Relaxed structures from a DFT study of the aqueous cleavage of the Si-O bond of Si(OSiH3)2(CH3)-OSiH3 (a cluster model of a low-k organosilicate) by water (helped by ethylenediamine); 3 further explicit waters

They can include metastable forms and fragments. Learned potentials proposed many of the starting structures.

The reactants' complex (3 C, 28 H, 2 N, 7 O and 4 Si atoms, singlet), relaxed in B3LYP-D4 in a continuum of water:
44
pbc="F F F"
C 3.647 -0.91 -0.932
Si 2.141 0.134 -0.862
O 1.665 0.459 0.662
Si 2.056 0.891 2.2
O 0.852 -0.618 -1.564
Si 0.116 -0.634 -3.052
O 2.378 1.542 -1.66
Si 1.957 3.137 -1.703
O -3.43 -0.015 -1.527
N -1.729 -0.656 2.33
C -2.703 0.396 1.996
C -2.053 1.575 1.284
N -1.516 1.208 -0.035
O -0.497 -2.193 0.455
O 1.776 -2.86 1.883
O -2.966 -2.676 -0.838
H 3.928 -1.111 -1.978
H 4.492 -0.404 -0.437
H 3.471 -1.871 -0.426
H 1.879 2.355 2.351
H 3.465 0.528 2.485
H 1.157 0.184 3.138
H -0.593 0.647 -3.273
H 1.139 -0.823 -4.107
H -0.841 -1.76 -3.057
H 2.446 3.816 -0.479
H 2.583 3.738 -2.901
H 0.481 3.269 -1.782
H -3.251 0.187 -2.457
H -3.161 -1.753 -1.122
H -1.03 -0.288 2.98
H -2.201 -1.411 2.833
H -3.213 0.781 2.897
H -3.476 -0.047 1.348
H -2.819 2.353 1.138
H -1.274 2.01 1.94
H -2.698 0.456 -1.004
H -1.173 2.043 -0.514
H -0.705 0.6 0.076
H -0.929 -1.544 1.104
H 1.85 -3.825 1.873
H 0.955 -2.667 1.368
H -0.086 -1.644 -0.238
H -2.093 -2.6 -0.393

The products' complex (3 C, 28 H, 2 N, 7 O and 4 Si atoms, singlet), relaxed in B3LYP-D4 in a continuum of water:
44
pbc="F F F"
C -2.461 -2.369 -1.595
Si -0.919 -1.633 -0.884
O 0.245 -1.605 -2.062
Si 1.773 -2.122 -2.368
O -0.308 -2.65 0.275
Si -0.581 -3.523 1.633
O -0.548 1.844 -1.743
Si 0.558 1.702 -2.954
O -2.028 2.883 2.193
N 2.356 2.22 1.066
C 2.33 0.762 0.895
C 1.555 0.067 2.001
N 0.113 0.435 2.001
O -3.307 0.726 0.91
O -1.121 -0.161 -0.285
O -0.011 3.531 0.41
H -2.276 -3.38 -1.992
H -2.848 -1.743 -2.415
H -3.246 -2.441 -0.824
H 1.827 -3.607 -2.365
H 2.17 -1.625 -3.705
H 2.723 -1.61 -1.35
H -1.842 -4.298 1.514
H -0.68 -2.619 2.808
H 0.554 -4.456 1.832
H 1.839 1.123 -2.472
H 0.816 3.072 -3.461
H 0.057 0.863 -4.073
H -1.327 3.15 1.551
H -2.507 2.15 1.745
H 2.811 2.464 1.95
H 2.93 2.639 0.331
H 3.342 0.318 0.887
H 1.872 0.533 -0.079
H 1.968 0.314 2.99
H 1.614 -1.02 1.864
H -0.034 1.435 2.181
H -0.391 -0.071 2.738
H -3.926 1.03 0.23
H -2.525 0.354 0.406
H -0.778 1.016 -1.176
H -0.365 0.201 1.065
H -0.253 3.018 -0.393
H 0.829 3.084 0.719

An intermediate (3 C, 28 H, 2 N, 7 O and 4 Si atoms, singlet), relaxed in B3LYP-D4 in a continuum of water:
44
pbc="F F F"
C -1.853 -1.105 0.074
Si -0.102 -0.857 0.705
O 0.288 -1.279 2.299
Si 0.526 -2.678 3.113
O 0.378 -2.535 0.164
Si 1.795 -3.08 -0.435
O -0.461 0.816 1.336
Si -0.135 1.423 2.814
O -1.672 0.992 -2.978
N -1.258 2.515 -0.624
C -0.342 3.662 -0.862
C 1.009 3.237 -1.414
N 1.772 2.413 -0.466
O 0.712 -0.297 -2.978
O -1.472 -4.54 0.077
O 1.079 -0.227 -0.316
H -1.849 -1.537 -0.939
H -2.374 -1.827 0.727
H -2.445 -0.18 0.062
H -0.63 -3.6 2.984
H 0.682 -2.323 4.547
H 1.755 -3.393 2.687
H 2.984 -2.54 0.276
H 1.818 -4.562 -0.288
H 1.957 -2.782 -1.884
H -0.956 0.826 3.901
H -0.47 2.876 2.766
H 1.298 1.323 3.202
H -0.837 0.458 -3.03
H -2.373 0.345 -2.809
H -2.179 2.852 -0.324
H -1.41 1.951 -1.494
H -0.224 4.196 0.092
H -0.831 4.339 -1.576
H 1.543 4.165 -1.688
H 0.868 2.661 -2.342
H 1.904 2.919 0.413
H 2.71 2.252 -0.838
H 0.877 -0.354 -1.998
H 0.743 -1.213 -3.293
H -0.841 -3.779 0.137
H -2.327 -4.163 0.327
H -0.911 1.866 0.138
H 1.253 0.763 -0.265

An intermediate (3 C, 28 H, 2 N, 7 O and 4 Si atoms, singlet), relaxed in B3LYP-D4 in a continuum of water:
44
pbc="F F F"
C -2.247 -2.062 -0.871
Si -0.955 -1.383 0.297
O -1.818 -1.806 1.777
Si -3.193 -2.435 2.363
O 0.397 -2.23 0.808
Si 0.689 -3.064 2.195
O -1.001 0.262 0.679
Si -1.303 0.95 2.155
O 0.167 -0.948 -1.206
N 2.54 -0.041 -0.59
C 2.529 1.011 0.44
C 1.769 2.254 0
N 2.393 2.902 -1.167
O -1.892 2.07 -1.266
O 1.943 1.616 -3.533
O -0.603 0.632 -3.243
H -3.241 -1.668 -0.6
H -2.296 -3.158 -0.756
H -2.065 -1.841 -1.931
H -3.141 -2.415 3.848
H -4.39 -1.662 1.932
H -3.388 -3.845 1.924
H 2.063 -3.614 2.061
H -0.244 -4.203 2.382
H 0.656 -2.199 3.398
H -2.719 0.815 2.57
H -0.414 0.405 3.207
H -1.01 2.394 1.987
H -0.192 -0.396 -1.954
H 1.114 -0.563 -0.968
H 3.061 -0.852 -0.249
H 3.037 0.28 -1.423
H 3.556 1.298 0.734
H 2.039 0.603 1.338
H 1.71 2.935 0.868
H 0.738 1.982 -0.271
H 1.924 3.79 -1.355
H 3.366 3.142 -0.958
H -1.537 1.444 -0.595
H -1.458 2.913 -1.07
H 2.06 2.283 -4.226
H 2.156 2.094 -2.666
H 0.286 1.04 -3.398
H -1.085 1.27 -2.668
